CsLiCaF4 (P4/mmm)

This crystal was built from CsLiMgF4 (P4/mmm; itself a randomly generated crystal) by replacing Mg by Ca.

Method
We optimised the atoms and lattice with plane-wave PBE, keeping the symmetry. We then ran the hybrid HSE06 on the result. For comparison we relaxed it with the machine-learned potential SevenNet-l3i5 and r2SCAN.

Computing times, on virtual CPUs of a shared Intel Xeon (Granite Rapids) server
Method | k-points | One run
PBE | 10×10×6 | 23 s on 1 CPU
r2SCAN | 10×10×6 | 35 s on 1 CPU
HSE06 | 6×6×3 | 3.5 min on 1 CPU
SevenNet-l3i5 | n/a | under 1 s on 1 CPU
One run is the wall time to compute the 7-atom cell from scratch, at fixed geometry with those k-points, plus any analysis of its bands, orbitals and charges, which differs between methods.

A machine-learned potential finds that this structure, once disturbed, distorts and gains at least 171 meV per atom.

Properties
Band gap (eV): PBE gives 4.48, HSE06 gives 6.35, r2SCAN gives 5.15
Formation energy (eV/atom): PBE gives −3.033, SevenNet-l3i5 gives −3.072, r2SCAN gives −3.250
Volume per atom (Å³): PBE gives 21.00, SevenNet-l3i5 gives 21.33, r2SCAN gives 19.93
Harmonic-mean electron mass (m_e): PBE gives 0.621, r2SCAN gives 0.630
Highest TO phonon at Γ (cm⁻¹): PBE gives 493, SevenNet-l3i5 gives 478, r2SCAN gives 537

In PBE the gap is direct; the valence edge is mainly F p; the conduction edge is mainly F s, Li s and Cs s.

Stability
At 0 K, PBE finds it unstable against strain.

Structure
The crystal is tetragonal (P4/mmm). Its primitive cell in POSCAR format:
CsLiCaF4
1.0
4.3639 0 0
0 4.3639 0
0 0 7.7192
Li F Ca Cs
1 4 1 1
Direct
0.5 0.5 0
0.5 0 0
0 0.5 0
0 0 0.2868
0 0 0.7132
0 0 0
0.5 0.5 0.5

Ca has 6 F at 2.18 to 2.21 Å.